Relaxed structures from a DFT study of Ti substituting for Si at the coincidence interface of Si-terminated CoSi2(111) with Ta-terminated WC-type TaN(0001)

They can include metastable forms and reference structures, such as a clean host or a free molecule. Learned potentials proposed many of the starting structures, and made any amorphous part.

A slab (Co35N36Si69Ta48Ti), relaxed in r2SCAN with the first 45 atoms held:
189
Lattice="9.3964 3.255 0 -7.5171 6.51 0 0 0 37.41" pbc="T T F"
N -0.974 2.744 13.722
N -3.788 3.32 13.722
N 6.529 3.841 13.749
N 0.934 4.908 13.749
N -1.882 5.469 13.722
N -4.71 6.039 13.749
N -0.03 0.044 13.817
N 4.682 1.687 13.768
N 1.865 2.205 13.768
N 3.722 4.386 13.768
N 2.799 7.108 13.817
N -0.016 7.635 13.817
Ta -1.312 1.146 15.223
Ta 0.571 3.227 15.17
Ta -2.215 3.844 15.227
Ta -5.002 4.412 15.223
Ta 5.255 4.995 15.17
Ta -0.329 5.974 15.223
Ta -3.073 6.565 15.17
Ta 1.574 0.55 15.258
Ta 6.261 2.263 15.258
Ta 3.423 2.759 15.314
Ta 2.434 5.465 15.258
Ta 1.544 8.184 15.473
Si -0.207 0.553 17.38
Si 5.188 3.728 17.352
Si 1.702 3.803 17.352
Si 3.328 7.006 17.38
Si -0.368 7.228 17.38
Si -4.138 7.257 17.352
Si -2.215 3.844 17.686
Co -0.345 2.753 17.779
Co 7.234 2.831 17.846
Co -5.937 5.933 17.846
Co -2.204 6.009 17.779
Co 1.456 6.023 17.846
Co 5.302 6.026 17.779
Co 3.423 2.759 18.279
Si 1.526 1.652 18.813
Si -0.294 4.922 18.784
Si 7.155 4.897 18.784
Si -4.108 4.968 18.784
Si 3.413 4.956 18.813
Si -2.187 8.18 18.813
Si 1.544 8.184 18.778
Ta 1.543 0.589 6.506
Ta -1.275 1.131 6.505
Ta 6.243 2.217 6.506
Ta 3.423 2.76 6.504
Ta 0.604 3.302 6.502
Ta -2.215 3.845 6.5
Ta -5.035 4.388 6.505
Ta 5.302 4.929 6.502
Ta 2.483 5.473 6.506
Ta -0.335 6.016 6.505
Ta -3.155 6.558 6.502
Ta 1.544 8.185 6.511
N -0.022 0.045 7.984
N 4.676 1.676 7.979
N 1.858 2.216 7.979
N -0.962 2.758 7.976
N -3.782 3.303 7.977
N 6.555 3.844 7.98
N 3.735 4.387 7.979
N 0.918 4.93 7.98
N -1.901 5.473 7.976
N -4.722 6.015 7.98
N 2.795 7.101 7.984
N -0.02 7.643 7.984
Ta 1.543 0.589 9.412
Ta -1.275 1.13 9.409
Ta 6.243 2.216 9.412
Ta 3.423 2.76 9.409
Ta 0.605 3.301 9.405
Ta -2.215 3.844 9.4
Ta -5.036 4.388 9.409
Ta 5.301 4.929 9.405
Ta 2.483 5.473 9.412
Ta -0.334 6.016 9.409
Ta -3.154 6.558 9.405
Ta 1.544 8.184 9.424
N -0.024 0.041 10.88
N 4.677 1.679 10.866
N 1.86 2.214 10.866
N -0.964 2.755 10.857
N -3.784 3.306 10.857
N 6.554 3.842 10.863
N 3.732 4.386 10.866
N 0.92 4.93 10.862
N -1.897 5.473 10.857
N -4.722 6.017 10.862
N 2.793 7.104 10.88
N -0.017 7.643 10.88
Ta 1.541 0.589 12.331
Ta -1.28 1.123 12.32
Ta 6.244 2.214 12.331
Ta 3.423 2.759 12.331
Ta 0.607 3.297 12.304
Ta -2.215 3.844 12.299
Ta -5.039 4.396 12.32
Ta 5.297 4.929 12.304
Ta 2.485 5.475 12.331
Ta -0.325 6.014 12.32
Ta -3.152 6.562 12.304
Ta 1.544 8.184 12.376
Si -0.341 2.748 20.259
Si 7.19 2.762 20.268
Si -5.972 6.006 20.268
Si -2.203 6.014 20.259
Si 1.537 6.016 20.269
Si 5.296 6.023 20.259
Si 3.424 2.757 20.471
Co -4.087 4.932 21.031
Co -0.337 4.918 21.032
Co 7.173 4.932 21.03
Co 1.545 8.182 21.036
Co 1.508 1.653 21.07
Co 3.423 4.968 21.071
Co -2.179 8.162 21.07
Si -0.363 0.576 21.839
Si -2.216 3.841 21.831
Si 1.536 3.845 21.843
Si 5.308 3.847 21.844
Si -4.093 7.09 21.843
Si -0.311 7.079 21.843
Si 3.428 7.126 21.844
Si 1.541 1.67 23.377
Si -4.09 4.929 23.355
Si -0.334 4.925 23.355
Si 3.425 4.933 23.38
Si 7.179 4.929 23.352
Si -2.209 8.178 23.379
Si 1.545 8.181 23.358
Co -0.344 0.584 24.126
Co -2.214 3.842 24.124
Co 1.544 3.842 24.132
Co 5.304 3.839 24.133
Co -4.092 7.096 24.132
Co -0.328 7.089 24.132
Co 3.428 7.105 24.133
Si -0.338 2.756 24.882
Si 3.423 2.755 24.896
Si 7.18 2.75 24.889
Si -5.975 6.015 24.889
Si -2.213 6.009 24.892
Si 1.551 6.011 24.892
Si 5.304 6.011 24.887
Si -0.337 0.582 26.432
Si -2.216 3.841 26.436
Si 1.541 3.843 26.438
Si 5.301 3.83 26.439
Si -4.089 7.096 26.439
Si -0.333 7.086 26.441
Si 3.433 7.1 26.44
Co -0.337 2.748 27.181
Co 7.187 2.749 27.186
Co 3.416 2.757 27.197
Co -5.977 6.016 27.187
Co -2.213 6.008 27.201
Co 1.557 6.012 27.193
Co 5.305 5.999 27.19
Si 1.543 1.669 27.988
Si -4.102 4.921 27.98
Si -0.325 4.916 27.979
Si 3.427 4.921 27.984
Si 7.183 4.917 27.98
Si -2.212 8.185 27.985
Si 1.548 8.179 27.986
Si 3.426 2.749 29.495
Si 7.188 2.734 29.484
Si -0.353 2.753 29.478
Si -5.962 6.024 29.484
Si 1.542 6.008 29.492
Si 5.308 6.011 29.491
Ti -2.213 6.005 29.659
Co 1.517 1.689 30.285
Co -4.142 4.903 30.302
Co -0.292 4.885 30.3
Co 3.428 4.924 30.286
Co 7.179 4.889 30.275
Co -2.205 8.226 30.307
Co 1.576 8.188 30.281
Si -0.337 0.581 30.921
Si -2.226 3.749 30.958
Si 1.609 3.823 30.958
Si 5.29 3.894 30.955
Si 3.381 7.05 30.958
Si -4.163 7.146 30.96
Si -0.254 7.124 30.96

A slab (Co35N36Si69Ta48Ti), relaxed in r2SCAN with the first 45 atoms held:
189
Lattice="9.3964 3.255 0 -7.5171 6.51 0 0 0 37.41" pbc="T T F"
N -0.974 2.744 13.722
N -3.788 3.32 13.722
N 6.529 3.841 13.749
N 0.934 4.908 13.749
N -1.882 5.469 13.722
N -4.71 6.039 13.749
N -0.03 0.044 13.817
N 4.682 1.687 13.768
N 1.865 2.205 13.768
N 3.722 4.386 13.768
N 2.799 7.108 13.817
N -0.016 7.635 13.817
Ta -1.312 1.146 15.223
Ta 0.571 3.227 15.17
Ta -2.215 3.844 15.227
Ta -5.002 4.412 15.223
Ta 5.255 4.995 15.17
Ta -0.329 5.974 15.223
Ta -3.073 6.565 15.17
Ta 1.574 0.55 15.258
Ta 6.261 2.263 15.258
Ta 3.423 2.759 15.314
Ta 2.434 5.465 15.258
Ta 1.544 8.184 15.473
Si -0.207 0.553 17.38
Si 5.188 3.728 17.352
Si 1.702 3.803 17.352
Si 3.328 7.006 17.38
Si -0.368 7.228 17.38
Si -4.138 7.257 17.352
Si -2.215 3.844 17.686
Co -0.345 2.753 17.779
Co 7.234 2.831 17.846
Co -5.937 5.933 17.846
Co -2.204 6.009 17.779
Co 1.456 6.023 17.846
Co 5.302 6.026 17.779
Co 3.423 2.759 18.279
Si 1.526 1.652 18.813
Si -0.294 4.922 18.784
Si 7.155 4.897 18.784
Si -4.108 4.968 18.784
Si 3.413 4.956 18.813
Si -2.187 8.18 18.813
Si 1.544 8.184 18.778
Ta 1.543 0.589 6.506
Ta -1.275 1.131 6.504
Ta 6.243 2.217 6.506
Ta 3.423 2.76 6.504
Ta 0.604 3.302 6.502
Ta -2.215 3.845 6.499
Ta -5.035 4.388 6.504
Ta 5.302 4.929 6.502
Ta 2.483 5.473 6.506
Ta -0.335 6.016 6.504
Ta -3.155 6.558 6.502
Ta 1.544 8.185 6.511
N -0.022 0.045 7.984
N 4.676 1.676 7.979
N 1.858 2.216 7.979
N -0.962 2.758 7.976
N -3.782 3.303 7.976
N 6.555 3.844 7.979
N 3.735 4.387 7.979
N 0.918 4.93 7.979
N -1.901 5.473 7.976
N -4.722 6.015 7.979
N 2.795 7.101 7.984
N -0.02 7.643 7.984
Ta 1.543 0.589 9.412
Ta -1.275 1.13 9.409
Ta 6.243 2.216 9.412
Ta 3.423 2.759 9.409
Ta 0.605 3.301 9.404
Ta -2.215 3.844 9.4
Ta -5.036 4.388 9.409
Ta 5.301 4.929 9.405
Ta 2.483 5.473 9.412
Ta -0.334 6.016 9.409
Ta -3.154 6.558 9.404
Ta 1.544 8.184 9.423
N -0.024 0.041 10.88
N 4.677 1.679 10.866
N 1.86 2.214 10.866
N -0.964 2.755 10.857
N -3.784 3.306 10.857
N 6.554 3.842 10.862
N 3.732 4.386 10.866
N 0.92 4.93 10.862
N -1.897 5.473 10.857
N -4.722 6.017 10.862
N 2.793 7.104 10.88
N -0.017 7.643 10.88
Ta 1.541 0.589 12.331
Ta -1.28 1.123 12.32
Ta 6.244 2.214 12.331
Ta 3.423 2.759 12.331
Ta 0.607 3.297 12.304
Ta -2.215 3.844 12.299
Ta -5.039 4.396 12.32
Ta 5.297 4.929 12.304
Ta 2.485 5.475 12.331
Ta -0.325 6.014 12.32
Ta -3.152 6.562 12.304
Ta 1.544 8.184 12.376
Si -0.34 2.747 20.26
Si 7.19 2.761 20.268
Si -5.972 6.005 20.268
Si -2.202 6.013 20.259
Si 1.538 6.016 20.268
Si 5.298 6.022 20.26
Si 3.425 2.757 20.472
Co -4.086 4.932 21.031
Co -0.335 4.918 21.031
Co 7.174 4.931 21.031
Co 1.545 8.182 21.039
Co 1.509 1.652 21.072
Co 3.423 4.968 21.072
Co -2.178 8.161 21.071
Si -0.363 0.576 21.846
Si -2.214 3.841 21.836
Si 1.538 3.844 21.847
Si 5.309 3.846 21.847
Si -4.092 7.089 21.846
Si -0.311 7.077 21.846
Si 3.429 7.126 21.846
Si 1.54 1.667 23.381
Si -4.09 4.928 23.353
Si -0.332 4.923 23.352
Si 3.426 4.934 23.381
Si 7.182 4.925 23.353
Si -2.206 8.177 23.38
Si 1.547 8.181 23.361
Co -0.342 0.581 24.139
Co -2.212 3.839 24.126
Co 1.547 3.838 24.137
Co 5.303 3.838 24.137
Co -4.091 7.096 24.137
Co -0.325 7.089 24.138
Co 3.427 7.104 24.139
Si 7.179 2.75 24.895
Si -0.336 2.754 24.884
Si 3.425 2.753 24.902
Si -5.971 6.014 24.896
Si -2.212 6.005 24.885
Si 1.551 6.006 24.895
Si 5.306 6.01 24.886
Si -0.332 0.575 26.44
Si -2.212 3.836 26.433
Si 1.553 3.838 26.441
Si 5.305 3.831 26.441
Si -4.096 7.096 26.44
Si -0.327 7.094 26.44
Si 3.422 7.095 26.44
Co -0.328 2.746 27.182
Co 7.187 2.749 27.205
Co 3.427 2.751 27.212
Co -5.97 6.006 27.206
Co -2.209 6.012 27.182
Co 1.548 6.006 27.206
Co 5.299 6.004 27.183
Si 1.547 1.667 27.985
Si -4.074 4.913 27.956
Si -0.344 4.91 27.956
Si 3.43 4.92 27.986
Si 7.183 4.935 27.956
Si -2.212 8.172 27.985
Si 1.548 8.174 27.987
Si -0.325 2.75 29.491
Si 7.188 2.733 29.501
Si 3.427 2.751 29.504
Si -5.987 6.01 29.5
Si -2.215 6.012 29.492
Si 1.561 6.017 29.5
Si 5.302 5.999 29.492
Co -4.083 4.907 30.246
Co -0.346 4.919 30.246
Co 7.193 4.932 30.245
Co 1.569 1.654 30.275
Co 3.408 4.907 30.276
Co -2.213 8.197 30.275
Co 1.547 8.174 30.283
Si -0.341 0.586 30.914
Si 1.513 3.839 30.915
Si 5.329 3.862 30.914
Si -4.078 7.056 30.915
Si -0.334 7.077 30.914
Si 3.437 7.095 30.916
Ti -2.21 3.835 31.129

A slab (Co35N36Si69Ta48Ti), relaxed in r2SCAN with the first 45 atoms held:
189
Lattice="9.3964 3.255 0 -7.5171 6.51 0 0 0 37.41" pbc="T T F"
N -0.974 2.744 13.722
N -3.788 3.32 13.722
N 6.529 3.841 13.749
N 0.934 4.908 13.749
N -1.882 5.469 13.722
N -4.71 6.039 13.749
N -0.03 0.044 13.817
N 4.682 1.687 13.768
N 1.865 2.205 13.768
N 3.722 4.386 13.768
N 2.799 7.108 13.817
N -0.016 7.635 13.817
Ta -1.312 1.146 15.223
Ta 0.571 3.227 15.17
Ta -2.215 3.844 15.227
Ta -5.002 4.412 15.223
Ta 5.255 4.995 15.17
Ta -0.329 5.974 15.223
Ta -3.073 6.565 15.17
Ta 1.574 0.55 15.258
Ta 6.261 2.263 15.258
Ta 3.423 2.759 15.314
Ta 2.434 5.465 15.258
Ta 1.544 8.184 15.473
Si -0.207 0.553 17.38
Si 5.188 3.728 17.352
Si 1.702 3.803 17.352
Si 3.328 7.006 17.38
Si -0.368 7.228 17.38
Si -4.138 7.257 17.352
Si -2.215 3.844 17.686
Co -0.345 2.753 17.779
Co 7.234 2.831 17.846
Co -5.937 5.933 17.846
Co -2.204 6.009 17.779
Co 1.456 6.023 17.846
Co 5.302 6.026 17.779
Co 3.423 2.759 18.279
Si 1.526 1.652 18.813
Si -0.294 4.922 18.784
Si 7.155 4.897 18.784
Si -4.108 4.968 18.784
Si 3.413 4.956 18.813
Si -2.187 8.18 18.813
Si 1.544 8.184 18.778
Ti -0.622 4.383 4.432
Ta 1.547 0.591 6.495
Ta -1.274 1.135 6.478
Ta 6.248 2.218 6.495
Ta 3.422 2.755 6.493
Ta 0.628 3.281 6.54
Ta -2.242 3.835 6.534
Ta -5.034 4.382 6.494
Ta 5.3 4.934 6.491
Ta 2.478 5.471 6.478
Ta -0.329 6.045 6.541
Ta -3.151 6.554 6.476
Ta 1.539 8.186 6.5
N -0.021 0.044 7.972
N 4.677 1.677 7.968
N 1.877 2.2 7.992
N -0.964 2.752 7.979
N -3.805 3.295 7.987
N 6.554 3.843 7.968
N 3.736 4.386 7.967
N 0.924 4.933 7.983
N -1.906 5.477 7.98
N -4.722 6.015 7.968
N 2.795 7.102 7.972
N -0.016 7.667 7.995
Ta 1.544 0.587 9.411
Ta -1.275 1.13 9.405
Ta 6.242 2.219 9.412
Ta 3.425 2.759 9.409
Ta 0.607 3.3 9.414
Ta -2.217 3.844 9.409
Ta -5.038 4.388 9.408
Ta 5.3 4.928 9.404
Ta 2.483 5.473 9.408
Ta -0.333 6.018 9.418
Ta -3.154 6.558 9.401
Ta 1.545 8.186 9.423
N -0.024 0.042 10.878
N 4.677 1.678 10.864
N 1.862 2.212 10.867
N -0.964 2.754 10.86
N -3.786 3.305 10.858
N 6.555 3.842 10.86
N 3.732 4.387 10.864
N 0.921 4.93 10.864
N -1.897 5.473 10.86
N -4.722 6.017 10.86
N 2.793 7.103 10.878
N -0.016 7.645 10.881
Ta 1.541 0.588 12.331
Ta -1.28 1.122 12.32
Ta 6.244 2.214 12.331
Ta 3.423 2.759 12.331
Ta 0.608 3.297 12.306
Ta -2.215 3.844 12.301
Ta -5.039 4.396 12.32
Ta 5.297 4.929 12.304
Ta 2.485 5.475 12.331
Ta -0.325 6.014 12.322
Ta -3.152 6.562 12.304
Ta 1.544 8.184 12.375
Si -0.338 2.75 20.26
Si 7.188 2.765 20.27
Si -5.973 6.004 20.269
Si -2.203 6.014 20.261
Si 1.536 6.016 20.268
Si 5.297 6.026 20.257
Si 3.425 2.756 20.472
Co -4.087 4.934 21.033
Co -0.337 4.92 21.034
Co 7.175 4.94 21.032
Co 1.539 8.181 21.038
Co 1.513 1.65 21.071
Co 3.423 4.969 21.066
Co -2.178 8.164 21.072
Si -0.364 0.577 21.835
Si 1.537 3.846 21.839
Si 5.309 3.85 21.84
Si 3.427 7.127 21.839
Si -2.216 3.849 21.85
Si -4.089 7.089 21.86
Si -0.316 7.077 21.861
Si 1.557 1.662 23.376
Si -4.087 4.931 23.353
Si -0.335 4.927 23.355
Si 3.427 4.934 23.368
Si 7.181 4.947 23.352
Si -2.206 8.177 23.379
Si 1.533 8.176 23.358
Co -0.342 0.587 24.118
Co 1.548 3.84 24.126
Co 5.307 3.845 24.127
Co 3.425 7.106 24.127
Co -2.214 3.865 24.158
Co -4.072 7.087 24.162
Co -0.344 7.08 24.165
Si -0.335 2.757 24.866
Si 3.43 2.758 24.881
Si 7.182 2.755 24.87
Si -5.975 6.015 24.87
Si 1.551 6.008 24.878
Si 5.302 6.016 24.873
Si -2.211 6.011 24.997
Si -0.333 0.586 26.417
Si 1.543 3.84 26.429
Si 5.31 3.834 26.429
Si 3.433 7.106 26.43
Si -2.22 3.855 26.454
Si -4.074 7.099 26.455
Si -0.333 7.078 26.458
Co 7.194 2.746 27.166
Co -0.341 2.753 27.164
Co 3.425 2.766 27.185
Co -5.969 6.023 27.166
Co 1.564 6.005 27.182
Co 5.298 6.004 27.179
Co -2.209 6.011 27.355
Si 1.539 1.683 27.945
Si -4.109 4.914 27.932
Si -0.307 4.916 27.935
Si 7.18 4.91 27.938
Si -2.213 8.203 27.934
Si 1.563 8.181 27.942
Si 3.43 4.923 27.963
Si 3.426 2.746 29.479
Si 7.194 2.685 29.463
Si -0.391 2.779 29.463
Si 1.547 6.015 29.479
Si 5.315 6.013 29.477
Si -5.915 6.05 29.463
Co 1.488 1.747 30.23
Co 7.148 4.832 30.222
Co 3.431 4.924 30.248
Co -3.915 5.027 30.172
Co -0.501 5.021 30.174
Co -2.208 7.972 30.173
Co 1.647 8.192 30.226
Si -0.332 0.584 30.848
Si 5.302 3.67 30.833
Si 1.413 3.926 30.836
Si 3.575 7.171 30.836
Si -2.218 3.71 30.858
Si -4.198 7.167 30.863
Si -0.212 7.15 30.862

A slab (Co35N36Si69Ta48Ti), relaxed in r2SCAN with the first 45 atoms held:
189
Lattice="9.3964 3.255 0 -7.5171 6.51 0 0 0 37.41" pbc="T T F"
N -0.974 2.744 13.722
N -3.788 3.32 13.722
N 6.529 3.841 13.749
N 0.934 4.908 13.749
N -1.882 5.469 13.722
N -4.71 6.039 13.749
N -0.03 0.044 13.817
N 4.682 1.687 13.768
N 1.865 2.205 13.768
N 3.722 4.386 13.768
N 2.799 7.108 13.817
N -0.016 7.635 13.817
Ta -1.312 1.146 15.223
Ta 0.571 3.227 15.17
Ta -2.215 3.844 15.227
Ta -5.002 4.412 15.223
Ta 5.255 4.995 15.17
Ta -0.329 5.974 15.223
Ta -3.073 6.565 15.17
Ta 1.574 0.55 15.258
Ta 6.261 2.263 15.258
Ta 3.423 2.759 15.314
Ta 2.434 5.465 15.258
Ta 1.544 8.184 15.473
Si -0.207 0.553 17.38
Si 5.188 3.728 17.352
Si 1.702 3.803 17.352
Si 3.328 7.006 17.38
Si -0.368 7.228 17.38
Si -4.138 7.257 17.352
Si -2.215 3.844 17.686
Co -0.345 2.753 17.779
Co 7.234 2.831 17.846
Co -5.937 5.933 17.846
Co -2.204 6.009 17.779
Co 1.456 6.023 17.846
Co 5.302 6.026 17.779
Co 3.423 2.759 18.279
Si 1.526 1.652 18.813
Si -0.294 4.922 18.784
Si 7.155 4.897 18.784
Si -4.108 4.968 18.784
Si 3.413 4.956 18.813
Si -2.187 8.18 18.813
Si 1.544 8.184 18.778
Ta 1.543 0.589 6.506
Ta -1.275 1.131 6.504
Ta 6.243 2.217 6.506
Ta 3.423 2.76 6.504
Ta 0.604 3.302 6.502
Ta -2.215 3.845 6.5
Ta -5.035 4.388 6.504
Ta 5.302 4.929 6.502
Ta 2.483 5.473 6.506
Ta -0.335 6.016 6.504
Ta -3.155 6.558 6.502
Ta 1.544 8.185 6.511
N -0.022 0.045 7.984
N 4.676 1.676 7.979
N 1.858 2.216 7.979
N -0.962 2.758 7.976
N -3.782 3.303 7.976
N 6.555 3.844 7.979
N 3.735 4.387 7.979
N 0.918 4.93 7.979
N -1.901 5.473 7.976
N -4.722 6.015 7.979
N 2.795 7.101 7.984
N -0.02 7.643 7.984
Ta 1.543 0.589 9.412
Ta -1.275 1.13 9.409
Ta 6.243 2.216 9.412
Ta 3.423 2.76 9.409
Ta 0.605 3.301 9.405
Ta -2.215 3.844 9.4
Ta -5.036 4.388 9.409
Ta 5.301 4.929 9.405
Ta 2.483 5.473 9.412
Ta -0.334 6.016 9.409
Ta -3.154 6.558 9.405
Ta 1.544 8.184 9.424
N -0.024 0.041 10.88
N 4.677 1.679 10.866
N 1.86 2.213 10.866
N -0.964 2.755 10.857
N -3.784 3.306 10.857
N 6.554 3.842 10.862
N 3.732 4.386 10.866
N 0.92 4.93 10.862
N -1.897 5.473 10.857
N -4.722 6.017 10.862
N 2.793 7.104 10.88
N -0.017 7.643 10.88
Ta 1.541 0.589 12.331
Ta -1.28 1.123 12.32
Ta 6.244 2.214 12.331
Ta 3.423 2.759 12.331
Ta 0.607 3.297 12.304
Ta -2.215 3.844 12.299
Ta -5.039 4.396 12.32
Ta 5.297 4.929 12.304
Ta 2.485 5.475 12.331
Ta -0.325 6.014 12.32
Ta -3.152 6.562 12.304
Ta 1.544 8.184 12.376
Si -0.34 2.748 20.26
Si 7.189 2.762 20.268
Si -5.972 6.007 20.268
Si -2.201 6.014 20.259
Si 1.54 6.017 20.269
Si 5.297 6.024 20.259
Si 3.425 2.758 20.474
Co -4.087 4.935 21.026
Co -0.332 4.921 21.027
Co 7.174 4.93 21.026
Co 1.545 8.184 21.04
Co 1.508 1.654 21.074
Co 3.425 4.97 21.074
Co -2.178 8.162 21.073
Si -0.366 0.579 21.847
Si -2.214 3.843 21.826
Si -0.311 7.078 21.848
Si 3.429 7.13 21.847
Si 1.537 3.846 21.852
Si 5.309 3.848 21.852
Si -4.093 7.09 21.852
Si -4.084 4.936 23.341
Si -0.329 4.92 23.342
Si 7.175 4.93 23.341
Si 1.544 1.67 23.383
Si 3.426 4.935 23.383
Si -2.205 8.181 23.383
Si 1.547 8.184 23.366
Co -0.35 0.595 24.14
Co -2.212 3.842 24.105
Co 1.547 3.841 24.149
Co 5.304 3.844 24.149
Co -0.328 7.079 24.14
Co 3.44 7.111 24.141
Co -4.088 7.098 24.15
Si 7.18 2.742 24.893
Si -0.327 2.755 24.914
Si 3.427 2.757 24.918
Si -5.981 6.024 24.893
Si -2.212 6.017 24.915
Si 1.562 6.016 24.894
Si 5.301 6.008 24.915
Si -2.21 3.841 26.312
Si -0.338 0.598 26.438
Si 1.557 3.821 26.446
Si 5.289 3.845 26.445
Si -4.073 7.111 26.446
Si -0.334 7.08 26.438
Si 3.445 7.099 26.438
Co 7.173 2.713 27.196
Co -0.36 2.777 27.247
Co 3.43 2.756 27.24
Co -5.995 6.045 27.198
Co -2.211 5.973 27.249
Co 1.595 6.018 27.198
Co 5.342 6.026 27.248
Si 7.188 4.779 27.932
Si -4.213 4.998 27.933
Si -0.202 4.997 27.932
Si 1.548 1.681 28.01
Si 3.44 4.922 28.013
Si -2.215 8.173 28.011
Si 1.551 8.18 27.974
Ti -2.207 3.84 28.866
Si 3.431 2.756 29.549
Si 7.19 2.776 29.531
Si -5.947 5.999 29.532
Si 1.533 5.999 29.532
Si -0.19 2.678 29.63
Si 5.174 5.931 29.629
Si -2.21 6.169 29.63
Co -4.066 4.908 30.242
Co -0.353 4.917 30.241
Co 7.196 4.949 30.238
Co 1.552 8.179 30.248
Co 1.594 1.629 30.324
Co 3.376 4.908 30.328
Co -2.193 8.237 30.326
Si -0.334 0.543 30.938
Si -0.288 7.11 30.939
Si 3.398 7.122 30.941
Si 1.543 3.846 30.978
Si 5.321 3.846 30.978
Si -4.087 7.085 30.979

A slab (Co35N36Si69Ta48Ti), relaxed in r2SCAN with the first 45 atoms held:
189
Lattice="9.3964 3.255 0 -7.5171 6.51 0 0 0 37.41" pbc="T T F"
N -0.974 2.744 13.722
N -3.788 3.32 13.722
N 6.529 3.841 13.749
N 0.934 4.908 13.749
N -1.882 5.469 13.722
N -4.71 6.039 13.749
N -0.03 0.044 13.817
N 4.682 1.687 13.768
N 1.865 2.205 13.768
N 3.722 4.386 13.768
N 2.799 7.108 13.817
N -0.016 7.635 13.817
Ta -1.312 1.146 15.223
Ta 0.571 3.227 15.17
Ta -2.215 3.844 15.227
Ta -5.002 4.412 15.223
Ta 5.255 4.995 15.17
Ta -0.329 5.974 15.223
Ta -3.073 6.565 15.17
Ta 1.574 0.55 15.258
Ta 6.261 2.263 15.258
Ta 3.423 2.759 15.314
Ta 2.434 5.465 15.258
Ta 1.544 8.184 15.473
Si -0.207 0.553 17.38
Si 5.188 3.728 17.352
Si 1.702 3.803 17.352
Si 3.328 7.006 17.38
Si -0.368 7.228 17.38
Si -4.138 7.257 17.352
Si -2.215 3.844 17.686
Co -0.345 2.753 17.779
Co 7.234 2.831 17.846
Co -5.937 5.933 17.846
Co -2.204 6.009 17.779
Co 1.456 6.023 17.846
Co 5.302 6.026 17.779
Co 3.423 2.759 18.279
Si 1.526 1.652 18.813
Si -0.294 4.922 18.784
Si 7.155 4.897 18.784
Si -4.108 4.968 18.784
Si 3.413 4.956 18.813
Si -2.187 8.18 18.813
Si 1.544 8.184 18.778
Ta 1.543 0.589 6.506
Ta -1.275 1.131 6.505
Ta 6.243 2.217 6.506
Ta 3.423 2.76 6.504
Ta 0.605 3.302 6.502
Ta -2.215 3.845 6.5
Ta -5.035 4.388 6.505
Ta 5.302 4.929 6.503
Ta 2.483 5.473 6.506
Ta -0.335 6.016 6.505
Ta -3.155 6.558 6.502
Ta 1.544 8.185 6.511
N -0.022 0.045 7.985
N 4.677 1.676 7.98
N 1.858 2.216 7.98
N -0.962 2.758 7.977
N -3.782 3.303 7.977
N 6.555 3.844 7.98
N 3.735 4.387 7.98
N 0.918 4.93 7.98
N -1.9 5.473 7.977
N -4.721 6.015 7.98
N 2.795 7.101 7.985
N -0.02 7.643 7.985
Ta 1.543 0.589 9.412
Ta -1.275 1.13 9.409
Ta 6.243 2.216 9.412
Ta 3.423 2.759 9.41
Ta 0.605 3.301 9.405
Ta -2.215 3.844 9.401
Ta -5.036 4.388 9.409
Ta 5.301 4.929 9.405
Ta 2.483 5.473 9.412
Ta -0.334 6.016 9.409
Ta -3.154 6.558 9.405
Ta 1.544 8.184 9.424
N -0.024 0.041 10.88
N 4.678 1.679 10.866
N 1.86 2.213 10.866
N -0.964 2.755 10.858
N -3.784 3.306 10.857
N 6.554 3.842 10.863
N 3.732 4.386 10.866
N 0.92 4.93 10.862
N -1.896 5.473 10.858
N -4.722 6.016 10.863
N 2.793 7.104 10.88
N -0.017 7.643 10.88
Ta 1.541 0.589 12.331
Ta -1.28 1.123 12.32
Ta 6.244 2.214 12.331
Ta 3.423 2.759 12.331
Ta 0.607 3.297 12.304
Ta -2.215 3.844 12.299
Ta -5.039 4.396 12.32
Ta 5.297 4.929 12.304
Ta 2.485 5.475 12.331
Ta -0.325 6.014 12.321
Ta -3.152 6.562 12.304
Ta 1.544 8.184 12.376
Si -0.34 2.751 20.251
Si 7.189 2.761 20.268
Si -5.973 6.001 20.261
Si -2.201 6.012 20.257
Si 1.539 6.017 20.267
Si 5.299 6.021 20.265
Si 3.43 2.753 20.468
Co -4.089 4.936 21.034
Co -0.334 4.919 21.04
Co 7.185 4.934 21.035
Co 1.546 8.184 21.045
Co 1.508 1.65 21.052
Co 3.422 4.959 21.072
Co -2.178 8.16 21.079
Si -2.221 3.846 21.83
Si 5.318 3.852 21.84
Si -0.309 7.079 21.845
Si 3.429 7.117 21.84
Si -0.368 0.57 21.86
Si 1.537 3.852 21.857
Si -4.082 7.086 21.857
Si 1.539 1.663 23.267
Si -4.09 4.935 23.349
Si -0.318 4.931 23.355
Si 3.422 4.923 23.374
Si 7.192 4.924 23.351
Si -2.201 8.159 23.379
Si 1.535 8.184 23.36
Co 5.338 3.846 24.137
Co -2.233 3.862 24.131
Co -0.323 7.087 24.147
Co 3.424 7.07 24.136
Co -0.303 0.6 24.186
Co 1.546 3.795 24.181
Co -4.126 7.118 24.18
Si 7.189 2.747 24.907
Si -0.447 2.819 24.852
Si 3.542 2.821 24.859
Si -5.97 5.879 24.858
Si -2.211 6.015 24.901
Si 1.55 6.002 24.904
Si 5.308 6.01 24.897
Ti 1.549 1.668 25.856
Si -0.488 0.492 26.538
Si -2.176 3.804 26.467
Si 5.27 3.824 26.468
Si 1.559 4.019 26.535
Si -3.931 6.997 26.534
Si -0.325 7.088 26.453
Si 3.446 7.134 26.469
Co -0.277 2.723 27.213
Co 3.382 2.72 27.217
Co 7.118 2.726 27.232
Co -2.151 5.952 27.227
Co 5.313 6.005 27.194
Co -5.965 6.065 27.217
Co 1.573 6.08 27.23
Si -4.07 4.892 27.995
Si -0.304 4.93 28.013
Si 3.451 4.944 27.997
Si 7.162 4.92 27.995
Si -2.208 8.15 28.017
Si 1.536 8.187 28.018
Co 1.557 1.663 29.544
Si 7.164 2.725 29.535
Si -0.407 2.792 29.476
Si 3.517 2.8 29.479
Si -5.96 5.906 29.479
Si -2.168 5.989 29.533
Si 1.553 6.04 29.534
Si 5.315 6.003 29.52
Co -4.077 4.92 30.285
Co -0.308 4.906 30.306
Co 3.432 4.922 30.286
Co 7.194 4.913 30.285
Co -2.221 8.166 30.31
Co 1.557 8.19 30.311
Si -0.245 0.632 30.701
Si 1.562 3.74 30.7
Si -4.171 7.131 30.699
Si -2.207 3.823 30.956
Si 5.302 3.843 30.959
Si -0.328 7.09 30.979
Si 3.445 7.095 30.959
